Relaxed structures from a DFT study of Nb on Ir's site at the top of the slip by 1/6[11-2] on (111) in Ir (Fm-3m)

They can include metastable forms and reference structures, such as a clean host or a free molecule. Learned potentials proposed many of the starting structures, and made any amorphous part.

A guest at one site (Ir119Nb), relaxed in r2SCAN with the slip held:
120
Lattice="8.1569 -4.7094 0 0 9.4187 0 -0.571 1.2401 22.2693" pbc="T T T"
Ir 5.439 -1.57 1.072
Ir 1.36 0.785 1.073
Ir 4.077 0.785 1.076
Ir 6.798 0.784 1.072
Ir -0.003 3.141 1.076
Ir 2.719 3.139 1.074
Ir 5.44 3.14 1.076
Ir 1.36 5.495 1.072
Ir 4.078 5.494 1.071
Ir 6.798 5.494 1.072
Ir -0.001 7.849 1.072
Ir 2.719 7.846 1.077
Ir 4.077 -0.783 3.29
Ir 6.798 -0.785 3.293
Ir 0.002 1.571 3.29
Ir 2.719 1.569 3.301
Ir 5.435 1.57 3.289
Ir 1.361 3.923 3.29
Ir 4.077 3.923 3.289
Ir 6.797 3.923 3.293
Ir 0.001 6.279 3.291
Ir 2.719 6.279 3.294
Ir 5.438 6.279 3.29
Ir 1.361 8.635 3.29
Ir 6.801 -2.359 5.516
Ir 2.721 0.002 5.52
Ir 5.451 -0.006 5.492
Ir 6.794 2.349 5.513
Ir 1.363 2.355 5.521
Ir 4.077 2.353 5.521
Ir 0.005 4.708 5.513
Ir 2.72 4.724 5.492
Ir 5.432 4.709 5.513
Ir 1.358 7.069 5.516
Ir 4.08 7.069 5.513
Ir -0.017 9.409 5.484
Ir 5.44 -1.567 7.73
Ir 1.367 0.789 7.738
Ir 6.796 0.781 7.727
Ir 0.003 3.142 7.731
Ir 5.435 3.138 7.732
Ir 1.364 5.494 7.731
Ir 4.073 5.495 7.727
Ir 6.799 5.491 7.725
Ir -0.003 7.851 7.726
Ir 2.723 7.851 7.732
Ir 4.067 0.791 7.756
Ir 2.719 3.128 7.757
Ir 4.077 -0.79 9.944
Ir 6.797 -0.783 9.933
Ir -0.011 1.582 9.911
Ir 5.448 1.574 9.922
Ir 1.353 3.925 9.943
Ir 4.087 3.932 9.924
Ir 6.804 3.928 9.935
Ir -0.001 6.282 9.939
Ir 2.722 6.278 9.933
Ir 5.44 6.277 9.939
Ir 1.363 8.619 9.912
Nb 2.705 1.561 10.035
Ir 0.806 0.465 12.222
Ir 4.843 2.795 12.25
Ir 4.862 -1.904 12.265
Ir 7.586 -1.902 12.26
Ir 3.544 0.419 12.301
Ir 6.223 0.462 12.258
Ir 7.583 2.812 12.262
Ir 2.136 2.86 12.3
Ir 0.781 5.162 12.265
Ir 3.512 5.159 12.258
Ir 6.225 5.161 12.261
Ir 2.146 7.52 12.259
Ir 7.592 -3.47 14.458
Ir 3.503 -1.132 14.499
Ir 6.224 -1.116 14.466
Ir 2.15 1.241 14.464
Ir 4.871 1.245 14.476
Ir 7.585 1.242 14.468
Ir 0.772 3.6 14.499
Ir 3.513 3.595 14.476
Ir 6.229 3.597 14.467
Ir 2.146 5.948 14.466
Ir 4.87 5.948 14.468
Ir 0.791 8.31 14.458
Ir 6.228 -2.686 16.683
Ir 2.146 -0.329 16.686
Ir 4.868 -0.329 16.688
Ir 7.582 -0.328 16.688
Ir 0.788 2.023 16.685
Ir 3.508 2.026 16.684
Ir 6.228 2.028 16.689
Ir 2.149 4.381 16.688
Ir 4.871 4.38 16.689
Ir 7.586 4.379 16.683
Ir 0.788 6.736 16.683
Ir 3.506 6.73 16.688
Ir 4.867 -1.901 18.906
Ir 7.585 -1.899 18.907
Ir 0.788 0.455 18.905
Ir 3.508 0.455 18.907
Ir 6.227 0.455 18.907
Ir 2.148 2.81 18.903
Ir 4.866 2.81 18.905
Ir 7.587 2.81 18.907
Ir 0.788 5.165 18.906
Ir 3.508 5.165 18.905
Ir 6.227 5.166 18.909
Ir 2.147 7.519 18.909
Ir 7.586 -3.469 21.124
Ir 3.508 -1.114 21.125
Ir 6.227 -1.115 21.123
Ir 2.147 1.241 21.123
Ir 4.866 1.242 21.126
Ir 7.586 1.241 21.125
Ir 0.79 3.595 21.124
Ir 3.506 3.592 21.124
Ir 6.226 3.595 21.125
Ir 2.148 5.949 21.123
Ir 4.867 5.95 21.125
Ir 0.789 8.304 21.125

A guest at one site (Ir119Nb), relaxed in r2SCAN with the slip held:
120
Lattice="8.1569 -4.7094 0 0 9.4187 0 -0.571 1.2401 22.2693" pbc="T T T"
Ir 5.438 -1.57 1.072
Ir 1.36 0.785 1.078
Ir 4.078 0.786 1.07
Ir 6.798 0.785 1.073
Ir 0 3.139 1.07
Ir 2.719 3.139 1.07
Ir 5.438 3.139 1.075
Ir 1.359 5.495 1.073
Ir 4.079 5.494 1.073
Ir 6.798 5.495 1.069
Ir 0 7.849 1.069
Ir 2.718 7.849 1.07
Ir 4.091 -0.792 3.268
Ir 6.802 -0.787 3.295
Ir 0.002 1.57 3.295
Ir 2.716 1.568 3.297
Ir 5.434 1.567 3.295
Ir 1.36 3.939 3.268
Ir 4.074 3.923 3.295
Ir 6.785 3.917 3.269
Ir 0 6.283 3.295
Ir 2.72 6.283 3.295
Ir 5.441 6.277 3.294
Ir 1.36 8.635 3.296
Ir 6.799 -2.356 5.52
Ir 2.717 0.002 5.517
Ir 5.439 -0.003 5.513
Ir 1.36 2.354 5.518
Ir 4.078 2.354 5.519
Ir 6.795 2.354 5.514
Ir 0.003 4.71 5.516
Ir 2.717 4.712 5.514
Ir 5.436 4.708 5.514
Ir 1.36 7.066 5.52
Ir 4.08 7.066 5.515
Ir 0 9.418 5.51
Ir 5.436 -1.569 7.732
Ir 4.068 0.784 7.736
Ir 6.797 0.785 7.731
Ir 0.003 3.135 7.735
Ir 2.713 3.131 7.736
Ir 5.438 3.14 7.729
Ir 1.358 5.492 7.733
Ir 4.077 5.493 7.732
Ir 6.808 5.493 7.731
Ir 0.004 7.857 7.732
Ir 2.716 7.854 7.737
Nb 1.366 0.789 7.777
Ir 4.074 -0.785 9.942
Ir 6.792 -0.783 9.939
Ir 5.449 1.572 9.934
Ir 1.358 3.921 9.941
Ir 4.086 3.933 9.934
Ir 6.797 3.925 9.933
Ir 0.002 6.272 9.934
Ir 2.718 6.274 9.938
Ir 5.433 6.285 9.934
Ir 1.341 8.623 9.95
Ir -0.018 1.558 9.951
Ir 2.752 1.589 9.959
Ir 4.867 -1.899 12.264
Ir 7.584 -1.884 12.286
Ir 3.505 0.45 12.269
Ir 0.791 0.457 12.262
Ir 6.222 0.458 12.262
Ir 2.141 2.811 12.269
Ir 4.862 2.806 12.262
Ir 7.588 2.809 12.257
Ir 0.789 5.164 12.264
Ir 3.508 5.16 12.262
Ir 6.226 5.168 12.256
Ir 2.161 7.509 12.286
Ir 7.586 -3.471 14.466
Ir 3.51 -1.117 14.48
Ir 6.226 -1.114 14.469
Ir 2.146 1.239 14.468
Ir 4.866 1.241 14.467
Ir 7.585 1.242 14.466
Ir 0.788 3.598 14.479
Ir 3.508 3.594 14.468
Ir 6.227 3.596 14.467
Ir 2.148 5.949 14.468
Ir 4.868 5.947 14.466
Ir 0.787 8.305 14.466
Ir 6.226 -2.685 16.684
Ir 2.148 -0.33 16.685
Ir 4.867 -0.329 16.685
Ir 7.585 -0.328 16.685
Ir 0.789 2.024 16.683
Ir 3.508 2.025 16.683
Ir 6.226 2.025 16.684
Ir 2.148 4.38 16.684
Ir 4.867 4.38 16.685
Ir 7.586 4.379 16.683
Ir 0.788 6.735 16.685
Ir 3.507 6.733 16.685
Ir 4.867 -1.899 18.905
Ir 7.587 -1.9 18.904
Ir 0.788 0.457 18.903
Ir 3.506 0.456 18.905
Ir 6.227 0.456 18.905
Ir 2.147 2.808 18.904
Ir 4.866 2.81 18.905
Ir 7.586 2.81 18.905
Ir 0.789 5.164 18.904
Ir 3.508 5.164 18.905
Ir 6.226 5.164 18.904
Ir 2.148 7.519 18.906
Ir 7.587 -3.469 21.122
Ir 3.508 -1.114 21.122
Ir 6.225 -1.114 21.125
Ir 2.147 1.24 21.123
Ir 4.867 1.24 21.122
Ir 7.587 1.241 21.122
Ir 0.788 3.595 21.123
Ir 3.509 3.595 21.126
Ir 6.226 3.595 21.122
Ir 2.148 5.95 21.121
Ir 4.866 5.949 21.122
Ir 0.789 8.302 21.125

A guest at one site (Ir119Nb), relaxed in r2SCAN with the slip held:
120
Lattice="8.1569 -4.7094 0 0 9.4187 0 -0.571 1.2401 22.2693" pbc="T T T"
Ir 4.093 0.776 1.046
Ir 1.359 5.511 1.046
Ir 6.783 5.486 1.048
Ir 5.441 -1.573 1.074
Ir 1.36 0.786 1.075
Ir 6.801 0.784 1.075
Ir 0.001 3.139 1.074
Ir 2.718 3.139 1.075
Ir 5.435 3.136 1.075
Ir 4.074 5.493 1.075
Ir -0.001 7.853 1.075
Ir 2.72 7.853 1.075
Ir 4.081 -0.784 3.293
Ir 6.797 -0.785 3.297
Ir 0 1.569 3.292
Ir 2.718 1.569 3.291
Ir 5.439 1.568 3.295
Ir 1.359 3.926 3.292
Ir 4.079 3.924 3.297
Ir 6.795 3.926 3.294
Ir 0.002 6.281 3.294
Ir 2.717 6.281 3.294
Ir 5.437 6.277 3.294
Ir 1.36 8.634 3.297
Ir 6.803 -2.355 5.517
Ir 2.717 0.007 5.518
Ir 5.439 0 5.516
Nb 1.358 2.354 5.511
Ir 4.073 2.354 5.519
Ir 6.798 2.354 5.518
Ir 0.004 4.704 5.517
Ir 2.716 4.705 5.517
Ir 5.437 4.709 5.516
Ir 1.36 7.065 5.517
Ir 4.078 7.064 5.518
Ir 0.002 9.424 5.518
Ir 5.437 -1.567 7.735
Ir 1.359 0.787 7.739
Ir 4.079 0.785 7.732
Ir 6.796 0.782 7.736
Ir 0.003 3.137 7.739
Ir 2.716 3.139 7.736
Ir 5.439 3.143 7.735
Ir 1.359 5.495 7.731
Ir 4.081 5.493 7.735
Ir 6.797 5.495 7.732
Ir 0.002 7.847 7.735
Ir 2.717 7.849 7.736
Ir 4.072 -0.784 9.938
Ir -0.007 1.567 9.944
Ir 2.72 1.572 9.939
Ir 5.436 1.574 9.94
Ir 1.361 3.925 9.938
Ir 6.802 3.926 9.935
Ir -0.003 6.273 9.937
Ir 2.722 6.275 9.94
Ir 5.44 6.282 9.936
Ir 6.787 -0.773 9.972
Ir 4.088 3.929 9.971
Ir 1.366 8.619 9.972
Ir 4.868 -1.9 12.261
Ir 7.588 -1.898 12.268
Ir 0.79 0.456 12.268
Ir 3.509 0.455 12.265
Ir 6.223 0.455 12.267
Ir 2.146 2.809 12.258
Ir 4.868 2.81 12.272
Ir 7.586 2.81 12.261
Ir 0.789 5.166 12.264
Ir 3.507 5.165 12.271
Ir 6.227 5.166 12.259
Ir 2.145 7.518 12.266
Ir 7.585 -3.47 14.468
Ir 3.507 -1.116 14.466
Ir 6.226 -1.115 14.469
Ir 2.149 1.241 14.468
Ir 4.867 1.24 14.469
Ir 7.585 1.24 14.466
Ir 0.791 3.595 14.466
Ir 3.507 3.595 14.469
Ir 6.227 3.595 14.467
Ir 2.147 5.949 14.468
Ir 4.868 5.95 14.468
Ir 0.788 8.305 14.471
Ir 6.227 -2.684 16.683
Ir 2.148 -0.329 16.684
Ir 4.868 -0.331 16.684
Ir 7.587 -0.33 16.683
Ir 0.788 2.026 16.681
Ir 3.506 2.026 16.685
Ir 6.227 2.025 16.682
Ir 2.147 4.378 16.684
Ir 4.867 4.38 16.684
Ir 7.586 4.38 16.684
Ir 0.788 6.734 16.683
Ir 3.507 6.734 16.682
Ir 4.866 -1.901 18.902
Ir 7.586 -1.899 18.903
Ir 0.789 0.453 18.906
Ir 3.509 0.455 18.902
Ir 6.225 0.456 18.905
Ir 2.147 2.811 18.903
Ir 4.868 2.809 18.902
Ir 7.586 2.811 18.902
Ir 0.789 5.164 18.904
Ir 3.509 5.166 18.906
Ir 6.225 5.164 18.901
Ir 2.148 7.52 18.902
Ir 7.586 -3.469 21.119
Ir 3.507 -1.115 21.122
Ir 6.227 -1.115 21.119
Ir 2.148 1.241 21.118
Ir 4.869 1.239 21.121
Ir 7.586 1.24 21.118
Ir 0.789 3.594 21.127
Ir 3.507 3.595 21.119
Ir 6.226 3.594 21.123
Ir 2.148 5.948 21.119
Ir 4.866 5.949 21.122
Ir 0.789 8.306 21.122

A guest at one site (Ir119Nb), relaxed in r2SCAN with the slip held:
120
Lattice="8.1569 -4.7094 0 0 9.4187 0 -0.571 1.2401 22.2693" pbc="T T T"
Ir 5.44 -1.569 1.074
Ir 1.36 0.785 1.073
Ir 4.079 0.785 1.073
Ir 6.798 0.782 1.073
Ir 0 3.14 1.076
Ir 2.72 3.141 1.073
Ir 5.438 3.139 1.077
Ir 1.362 5.496 1.074
Ir 4.076 5.495 1.073
Ir 6.797 5.491 1.074
Ir 2.719 7.849 1.077
Ir -0.003 7.851 1.074
Ir 4.075 -0.779 3.297
Ir 6.798 -0.785 3.295
Ir 0.006 1.57 3.293
Nb 2.718 1.568 3.294
Ir 5.432 1.57 3.296
Ir 1.362 3.919 3.295
Ir 4.076 3.919 3.295
Ir 6.798 3.925 3.296
Ir 0 6.28 3.296
Ir 2.719 6.279 3.295
Ir 5.438 6.279 3.296
Ir 1.363 8.639 3.294
Ir 6.798 -2.352 5.52
Ir 2.721 -0.002 5.52
Ir 5.438 0 5.516
Ir 1.36 2.356 5.52
Ir 4.077 2.354 5.521
Ir 6.797 2.357 5.519
Ir -0.002 4.708 5.519
Ir 2.719 4.709 5.515
Ir 5.44 4.708 5.519
Ir 1.361 7.064 5.519
Ir 4.077 7.062 5.519
Ir 0 9.419 5.516
Ir 5.434 -1.568 7.735
Ir 1.362 0.786 7.734
Ir 4.076 0.784 7.736
Ir 6.794 0.788 7.734
Ir 2.717 3.138 7.735
Ir 1.359 5.49 7.735
Ir 4.079 5.489 7.734
Ir 6.801 5.498 7.735
Ir 0.005 7.85 7.735
Ir -0.016 3.146 7.762
Ir 5.456 3.15 7.761
Ir 2.717 7.833 7.762
Ir 4.079 -0.786 9.945
Ir 6.798 -0.783 9.942
Ir 0 1.567 9.946
Ir 2.719 1.571 9.936
Ir 5.437 1.569 9.945
Ir 1.36 3.925 9.944
Ir 4.077 3.924 9.945
Ir 6.796 3.924 9.941
Ir 0.001 6.279 9.941
Ir 2.721 6.278 9.94
Ir 5.438 6.28 9.941
Ir 1.358 8.636 9.946
Ir 4.867 -1.9 12.265
Ir 7.586 -1.9 12.265
Ir 0.788 0.456 12.265
Ir 3.507 0.456 12.263
Ir 6.227 0.455 12.262
Ir 2.147 2.808 12.26
Ir 4.868 2.81 12.263
Ir 7.586 2.81 12.263
Ir 0.789 5.165 12.264
Ir 3.507 5.166 12.26
Ir 6.227 5.165 12.264
Ir 2.148 7.52 12.266
Ir 7.586 -3.469 14.467
Ir 3.508 -1.114 14.468
Ir 6.227 -1.115 14.467
Ir 2.148 1.242 14.465
Ir 4.866 1.241 14.466
Ir 7.586 1.24 14.466
Ir 0.79 3.595 14.466
Ir 3.506 3.593 14.465
Ir 6.226 3.595 14.467
Ir 2.148 5.949 14.465
Ir 4.867 5.95 14.466
Ir 0.789 8.304 14.467
Ir 6.226 -2.685 16.68
Ir 2.148 -0.331 16.684
Ir 4.868 -0.329 16.68
Ir 7.584 -0.329 16.683
Ir 0.789 2.025 16.682
Ir 3.507 2.025 16.681
Ir 6.226 2.025 16.68
Ir 2.148 4.379 16.682
Ir 4.869 4.38 16.684
Ir 7.585 4.38 16.68
Ir 0.789 6.735 16.681
Ir 3.507 6.735 16.68
Ir 4.867 -1.9 18.903
Ir 7.586 -1.899 18.899
Ir 0.788 0.455 18.899
Ir 3.507 0.456 18.898
Ir 6.228 0.454 18.902
Ir 2.148 2.81 18.908
Ir 4.867 2.81 18.899
Ir 7.586 2.81 18.903
Ir 0.789 5.164 18.899
Ir 3.507 5.164 18.899
Ir 6.225 5.164 18.902
Ir 2.148 7.521 18.902
Ir 7.571 -3.478 21.096
Ir 3.508 -1.109 21.124
Ir 6.23 -1.118 21.124
Ir 2.148 1.241 21.124
Ir 4.882 1.232 21.095
Ir 7.59 1.239 21.124
Ir 0.789 3.594 21.124
Ir 3.507 3.594 21.125
Ir 6.223 3.591 21.123
Ir 4.862 5.948 21.124
Ir 2.148 5.966 21.096
Ir 0.787 8.309 21.124

A guest at one site (Ir119Nb), relaxed in r2SCAN with the slip held:
120
Lattice="8.1569 -4.7094 0 0 9.4187 0 -0.571 1.2401 22.2693" pbc="T T T"
Ir 5.438 -1.569 1.075
Nb 1.36 0.785 1.075
Ir 4.072 0.785 1.076
Ir 6.798 0.785 1.075
Ir 0.003 3.135 1.075
Ir 2.716 3.134 1.076
Ir 5.438 3.14 1.076
Ir 1.359 5.494 1.075
Ir 4.078 5.494 1.075
Ir 6.804 5.494 1.075
Ir 0.003 7.855 1.076
Ir 2.717 7.853 1.076
Ir 4.079 -0.785 3.294
Ir 6.794 -0.786 3.297
Ir 0 1.569 3.298
Ir 2.72 1.571 3.3
Ir 5.438 1.572 3.297
Ir 1.359 3.925 3.294
Ir 4.081 3.923 3.297
Ir 6.797 3.925 3.294
Ir 0.002 6.278 3.297
Ir 2.717 6.277 3.297
Ir 5.438 6.282 3.297
Ir 1.359 8.633 3.298
Ir 6.783 -2.346 5.545
Ir 2.718 0.001 5.518
Ir 5.435 0.003 5.518
Ir 1.359 2.353 5.518
Ir 4.092 2.363 5.546
Ir 6.802 2.356 5.518
Ir -0.001 4.705 5.518
Ir 2.72 4.705 5.518
Ir 5.441 4.713 5.518
Ir 1.36 7.047 5.545
Ir 4.074 7.065 5.518
Ir 0.001 9.419 5.517
Ir 5.436 -1.569 7.737
Ir 1.359 0.785 7.731
Ir 4.079 0.785 7.74
Ir 6.797 0.785 7.737
Ir 0 3.139 7.74
Ir 2.719 3.139 7.74
Ir 5.44 3.141 7.737
Ir 1.36 5.493 7.737
Ir 4.078 5.494 7.737
Ir 6.798 5.494 7.738
Ir 0 7.849 7.74
Ir 2.719 7.85 7.74
Ir 4.077 -0.788 9.94
Ir 6.796 -0.785 9.942
Ir 0.001 1.57 9.938
Ir 2.718 1.57 9.939
Ir 5.439 1.571 9.942
Ir 1.356 3.925 9.938
Ir 4.079 3.924 9.943
Ir 6.798 3.925 9.939
Ir 0.002 6.278 9.942
Ir 2.72 6.278 9.942
Ir 5.439 6.28 9.941
Ir 1.359 8.635 9.939
Ir 4.868 -1.901 12.261
Ir 7.588 -1.9 12.26
Ir 0.788 0.456 12.259
Ir 3.507 0.458 12.263
Ir 6.226 0.455 12.261
Ir 2.15 2.809 12.262
Ir 4.866 2.809 12.263
Ir 7.586 2.81 12.261
Ir 0.788 5.164 12.261
Ir 3.505 5.163 12.261
Ir 6.226 5.165 12.26
Ir 2.149 7.52 12.262
Ir 7.586 -3.469 14.464
Ir 3.508 -1.114 14.463
Ir 6.224 -1.114 14.466
Ir 2.147 1.241 14.465
Ir 4.868 1.24 14.464
Ir 7.586 1.24 14.463
Ir 0.789 3.594 14.464
Ir 3.511 3.596 14.469
Ir 6.226 3.595 14.463
Ir 2.148 5.95 14.463
Ir 4.866 5.949 14.463
Ir 0.788 8.302 14.466
Ir 6.227 -2.684 16.676
Ir 2.147 -0.329 16.677
Ir 4.868 -0.33 16.68
Ir 7.586 -0.33 16.677
Ir 0.789 2.025 16.685
Ir 3.507 2.025 16.678
Ir 6.226 2.025 16.681
Ir 2.147 4.379 16.678
Ir 4.866 4.379 16.681
Ir 7.586 4.38 16.676
Ir 0.789 6.736 16.681
Ir 3.507 6.735 16.68
Ir 4.871 -1.903 18.904
Ir 7.586 -1.9 18.903
Ir 3.522 0.447 18.877
Ir 0.788 0.456 18.904
Ir 6.231 0.454 18.904
Ir 2.147 2.809 18.905
Ir 4.864 2.806 18.904
Ir 7.585 2.815 18.904
Ir 0.788 5.182 18.877
Ir 3.503 5.163 18.905
Ir 6.212 5.157 18.876
Ir 2.149 7.524 18.904
Ir 7.586 -3.47 21.122
Ir 3.51 -1.114 21.123
Ir 6.227 -1.115 21.126
Ir 2.147 1.24 21.122
Ir 4.867 1.238 21.123
Ir 7.588 1.242 21.123
Ir 0.789 3.595 21.122
Ir 3.508 3.594 21.126
Ir 6.224 3.596 21.123
Ir 4.867 5.947 21.123
Ir 2.145 5.95 21.123
Ir 0.789 8.305 21.126
